Computed properties of InPd4BiSb2 (P1)

InPd4BiSb2 was built from InPd4Sb3 (Imm2; itself a constructed crystal) by replacing 33.3% of the Sb by Bi in an ordered pattern, then rearranging the In and Sb atoms into a pattern of space group P1.

How was it computed?
The geometry is from r2SCAN (our DFT code, 500 eV cutoff). Single-point runs followed with the hybrid HSE06 (our DFT code).

Computing times, on virtual CPUs of a shared AMD EPYC server
Method | k-points | One run
r2SCAN (our DFT code) | 6×6×5 | 3.6 min on 4 CPUs
r2SCAN (VASP) | 6×6×5 | not given
HSE06 (our DFT code) | 6×6×5 | 2.5 min on 16 CPUs
HISS (our DFT code) | 6×6×5 | 2.3 min on 16 CPUs
PBEsol+DMFT (w2dynamics) | 6×6×4 | not given
One run is the wall time to compute the 16-atom cell from scratch, at fixed geometry with those k-points, plus any analysis of its bands, orbitals and charges, which differs between methods. DMFT's k-points and times are for primitive cells, which can have fewer atoms, and one run covers its bands and all the iterations of its loop.

HSE06 tends to make a metal's bands too wide and its moments too large, so a GGA is often nearer to measurement. The density of states is a broadened average over interpolated bands, and can be 20% or more from the value at the Fermi level itself. The k-mesh alone can make changes of about 3% in the density of states, so its trend here is hardly resolved.

Where are the atoms?
The crystal is triclinic (P1). Its primitive cell in extended XYZ format, in Å:
16
Lattice="2.0532 5.715 -3.5565 2.051 -5.7091 -3.5486 -4.1282 0.0042 -7.1187" pbc="T T T"
Pd -0.031 -1.489 -7.242
Pd 2.073 4.248 -3.798
Pd 0.009 1.468 -7.212
Pd 2.046 -4.224 -3.669
Pd -0.012 -4.294 -7.141
Pd 2.037 1.453 -3.575
Pd 0.087 4.309 -7.113
Pd 1.951 -1.427 -3.489
In -0.036 -0.011 -9.561
In -2.048 2.978 -8.354
Sb 0.006 0.133 -2.431
Sb -0.022 -2.88 -4.82
Sb -2.065 -2.951 -8.359
Sb -0.017 2.86 -4.842
Bi -2.08 -0.011 -6.036
Bi 2.06 -0.096 -5.985

What is known of its stability?
At 0 K, the machine-learned potential PET-OMat-S finds no imaginary vibration at the zone centre. In r2SCAN another ordering, of space group Cc, lies 3 meV/atom lower.

What does the calculation predict?
Method | Formation energy (eV/atom) | Volume per atom (Å³) | Density of states within 0.4 eV of E_F (states/eV per atom)
r2SCAN | −0.436 | 20.90 | 0.42
HSE06 | n/a | n/a | 0.34

It has no band gap in r2SCAN. It has none in HSE06 or HISS either. Dynamical mean-field theory (PBEsol+DMFT in w2dynamics; U = 5.1 eV and J = 0.7 eV on Pd d; a static U of 2 eV on Sb p) describes the paramagnet at 600 K. Such results depend on U and J, and some true Mott insulators stay metals. The paramagnet is a Fermi liquid. It has a mass enhancement of 1.0 and no large unscreened d moment.